Relaxed crystal structures

RbNiO2 (C2/m), relaxed in r2SCAN+U:
{"group": "C2/m", "cell": {"a": 11.963, "b": 4.799, "c": 5.401, "beta": 91.34}, "sites": [["Rb", "4i", 0.1927, 0, 0.2455], ["Ni", "4i", 0.4983, 0, 0.25], ["O", "4i", 0.3982, 0, 0.0006], ["O", "4i", 0.3986, 0, 0.5074]]}

CsNiO2 (P-1), relaxed in r2SCAN+U:
{"group": "P-1", "cell": {"a": 6.742, "b": 8.157, "c": 8.369, "alpha": 76.97, "beta": 87.78, "gamma": 76.31}, "sites": [["Cs", "2i", 0.0148, 0.4741, 0.2643], ["Cs", "2i", 0.1812, 0.0993, 0.6093], ["Cs", "2i", 0.1971, 0.1169, 0.0543], ["Ni", "2i", 0.3991, 0.658, 0.0508], ["Ni", "2i", 0.4013, 0.659, 0.3846], ["Ni", "2i", 0.4112, 0.6589, 0.7175], ["O", "2i", 0.2224, 0.7564, 0.2021], ["O", "2i", 0.2313, 0.7582, 0.8654], ["O", "2i", 0.2337, 0.7564, 0.537], ["O", "2i", 0.3993, 0.3988, 0.4458], ["O", "2i", 0.4013, 0.3981, 0.1052], ["O", "2i", 0.4107, 0.3975, 0.7767]]}

Ba5Ni6O12 (P1), relaxed in r2SCAN+U:
{"group": "P1", "cell": {"a": 5.796, "b": 8.511, "c": 8.545, "alpha": 63.45, "beta": 89.72, "gamma": 89.68}, "sites": [["Ba", "1a", 0, 0, 0], ["Ba", "1a", 0.0001, 0.0151, 0.4685], ["Ba", "1a", 0.0003, 0.5024, 0.4962], ["Ba", "1a", 0.491, 0.3702, 0.8735], ["Ba", "1a", 0.5088, 0.6254, 0.1275], ["Ni", "1a", 0.4967, 0.7035, 0.4615], ["Ni", "1a", 0.4986, 0.2864, 0.5354], ["Ni", "1a", 0.4998, 0.2276, 0.2661], ["Ni", "1a", 0.4997, 0.7797, 0.7152], ["Ni", "1a", 0.5012, 0.9646, 0.1999], ["Ni", "1a", 0.5033, 0.0368, 0.7882], ["O", "1a", 0.281, 0.218, 0.7191], ["O", "1a", 0.2818, 0.677, 0.6299], ["O", "1a", 0.2836, 0.7777, 0.2754], ["O", "1a", 0.2846, 0.1371, 0.1659], ["O", "1a", 0.2867, 0.324, 0.3648], ["O", "1a", 0.2944, 0.8623, 0.8194], ["O", "1a", 0.7058, 0.6747, 0.635], ["O", "1a", 0.7126, 0.3225, 0.3651], ["O", "1a", 0.7153, 0.1376, 0.1643], ["O", "1a", 0.7152, 0.2219, 0.7181], ["O", "1a", 0.7166, 0.8679, 0.8166], ["O", "1a", 0.7202, 0.777, 0.2794]]}

K2BaNi3O6 (P-1), relaxed in r2SCAN+U:
{"group": "P-1", "cell": {"a": 6.08, "b": 7.394, "c": 8.529, "alpha": 77.17, "beta": 88.73, "gamma": 80.85}, "sites": [["Ba", "2i", 0.0194, 0.4437, 0.2661], ["K", "2i", 0.1593, 0.0894, 0.631], ["K", "2i", 0.1901, 0.108, 0.0161], ["Ni", "2i", 0.3987, 0.6658, 0.0521], ["Ni", "2i", 0.4024, 0.6686, 0.3849], ["Ni", "2i", 0.4257, 0.6733, 0.7172], ["O", "2i", 0.2006, 0.7565, 0.2038], ["O", "2i", 0.2135, 0.7782, 0.8748], ["O", "2i", 0.2175, 0.771, 0.5285], ["O", "2i", 0.3639, 0.3852, 0.4595], ["O", "2i", 0.368, 0.3845, 0.0906], ["O", "2i", 0.3964, 0.3896, 0.7747]]}

Cs2Ni2O3 (C2/m), relaxed in HSE06:
{"group": "C2/m", "cell": {"a": 12.598, "b": 4.857, "c": 6.097, "beta": 78.21}, "sites": [["Cs", "4i", 0.1632, 0, 0.2381], ["Ni", "4i", 0.4697, 0, 0.2259], ["O", "4i", 0.3946, 0, 0.0036], ["O", "2d", 0.5, 0, 0.5]]}

Cs4KBaNi6O12 (P-1), relaxed in r2SCAN+U:
{"group": "P-1", "cell": {"a": 10.731, "b": 8.296, "c": 10.259, "alpha": 85.21, "beta": 72.74, "gamma": 71.42}, "sites": [["Ba", "2i", 0.1421, 0.4645, 0.136], ["K", "2i", 0.6401, 0.4693, 0.6189], ["Cs", "2i", 0.4132, 0.0903, 0.2161], ["Cs", "2i", 0.9008, 0.0873, 0.7042], ["Cs", "2i", 0.1343, 0.1017, 0.9165], ["Cs", "2i", 0.6248, 0.1273, 0.4304], ["Ni", "2i", 0.2202, 0.6509, 0.8314], ["Ni", "2i", 0.7215, 0.6505, 0.3231], ["Ni", "2i", 0.3899, 0.6537, 0.9945], ["Ni", "2i", 0.8891, 0.6537, 0.4894], ["Ni", "2i", 0.5635, 0.6532, 0.1495], ["Ni", "2i", 0.066, 0.6536, 0.6479], ["O", "2i", 0.1998, 0.7357, 1.0073], ["O", "2i", 0.7, 0.7418, 0.4935], ["O", "2i", 0.5402, 0.7422, 0.3175], ["O", "2i", 0.0366, 0.7374, 0.8381], ["O", "2i", 0.3789, 0.7444, 0.1591], ["O", "2i", 0.8688, 0.7518, 0.6536], ["O", "2i", 0.4166, 0.399, 0.0343], ["O", "2i", 0.9174, 0.4017, 0.5458], ["O", "2i", 0.2472, 0.3959, 0.8679], ["O", "2i", 0.7398, 0.3996, 0.3538], ["O", "2i", 0.5915, 0.3966, 0.1861], ["O", "2i", 0.0918, 0.3989, 0.6922]]}

Cs3K2BaNi6O12 (P-1), relaxed in r2SCAN+U:
{"group": "P-1", "cell": {"a": 10.633, "b": 8.163, "c": 10.386, "alpha": 85.1, "beta": 72.7, "gamma": 71.4}, "sites": [["Ba", "2i", 0.1472, 0.4681, 0.123], ["K", "2i", 0.648, 0.469, 0.6257], ["Cs", "2i", 0.4203, 0.0834, 0.2265], ["Cs", "2i", 0.8999, 0.0871, 0.702], ["Cs", "2i", 0.1323, 0.1033, 0.9157], ["K", "2i", 0.5961, 0.1841, 0.4314], ["Ni", "2i", 0.2119, 0.6597, 0.8309], ["Ni", "2i", 0.7223, 0.6449, 0.3267], ["Ni", "2i", 0.3893, 0.6609, 0.9947], ["Ni", "2i", 0.886, 0.6551, 0.4905], ["Ni", "2i", 0.5627, 0.6416, 0.1557], ["Ni", "2i", 0.056, 0.6584, 0.651], ["O", "2i", 0.1977, 0.7488, 0.015], ["O", "2i", 0.6967, 0.7482, 0.4922], ["O", "2i", 0.5383, 0.7218, 0.3272], ["O", "2i", 0.0163, 0.7424, 0.8253], ["O", "2i", 0.3778, 0.7395, 0.1623], ["O", "2i", 0.8668, 0.7364, 0.659], ["O", "2i", 0.4165, 0.3979, 0.0283], ["O", "2i", 0.9211, 0.3959, 0.5301], ["O", "2i", 0.2459, 0.4025, 0.8597], ["O", "2i", 0.7571, 0.385, 0.3675], ["O", "2i", 0.5866, 0.379, 0.187], ["O", "2i", 0.0884, 0.3956, 0.6904]]}

Cs4KBaNi6O12 (P-1), relaxed in r2SCAN+U:
{"group": "P-1", "cell": {"a": 6.26, "b": 8.23, "c": 16.957, "alpha": 76.18, "beta": 89.29, "gamma": 77.93}, "sites": [["Ba", "2i", 0.0168, 0.4751, 0.1373], ["K", "2i", 0.0208, 0.4678, 0.6286], ["Cs", "2i", 0.198, 0.0921, 0.3131], ["Cs", "2i", 0.2014, 0.0869, 0.8042], ["Cs", "2i", 0.2051, 0.1112, 0.0271], ["Cs", "2i", 0.2004, 0.1225, 0.5272], ["Ni", "2i", 0.3826, 0.6473, 0.024], ["Ni", "2i", 0.3951, 0.6534, 0.5236], ["Ni", "2i", 0.3924, 0.6601, 0.1938], ["Ni", "2i", 0.397, 0.6515, 0.6885], ["Ni", "2i", 0.4067, 0.6534, 0.359], ["Ni", "2i", 0.4101, 0.6491, 0.8542], ["O", "2i", 0.1847, 0.7486, 0.1064], ["O", "2i", 0.203, 0.7431, 0.5968], ["O", "2i", 0.2149, 0.7439, 0.4305], ["O", "2i", 0.1992, 0.7321, 0.9215], ["O", "2i", 0.2122, 0.7436, 0.2702], ["O", "2i", 0.2127, 0.7332, 0.7634], ["O", "2i", 0.3861, 0.4, 0.226], ["O", "2i", 0.391, 0.3962, 0.72], ["O", "2i", 0.3819, 0.3933, 0.0606], ["O", "2i", 0.3907, 0.3996, 0.5521], ["O", "2i", 0.3998, 0.395, 0.3896], ["O", "2i", 0.4008, 0.3886, 0.8824]]}

Cs4KBaNi6O12 (P-1), relaxed in r2SCANh:
{"group": "P-1", "cell": {"a": 6.246, "b": 8.203, "c": 16.851, "alpha": 76.21, "beta": 89.28, "gamma": 77.94}, "sites": [["Ba", "2i", 0.0165, 0.4753, 0.1373], ["K", "2i", 0.0206, 0.4685, 0.6286], ["Cs", "2i", 0.1976, 0.0923, 0.3129], ["Cs", "2i", 0.2007, 0.087, 0.8037], ["Cs", "2i", 0.2051, 0.1114, 0.0272], ["Cs", "2i", 0.1999, 0.1229, 0.5276], ["Ni", "2i", 0.3821, 0.647, 0.024], ["Ni", "2i", 0.3955, 0.6533, 0.5236], ["Ni", "2i", 0.3925, 0.6599, 0.1941], ["Ni", "2i", 0.3979, 0.6513, 0.6882], ["Ni", "2i", 0.4064, 0.6534, 0.3592], ["Ni", "2i", 0.4101, 0.649, 0.854], ["O", "2i", 0.1863, 0.7481, 0.1072], ["O", "2i", 0.2054, 0.7422, 0.5968], ["O", "2i", 0.2162, 0.7427, 0.4308], ["O", "2i", 0.2012, 0.7319, 0.9212], ["O", "2i", 0.2136, 0.7426, 0.2706], ["O", "2i", 0.2145, 0.732, 0.763], ["O", "2i", 0.3869, 0.4012, 0.2263], ["O", "2i", 0.3924, 0.397, 0.7195], ["O", "2i", 0.3827, 0.3939, 0.0611], ["O", "2i", 0.3919, 0.4003, 0.5521], ["O", "2i", 0.4004, 0.3963, 0.3896], ["O", "2i", 0.4021, 0.3897, 0.8819]]}
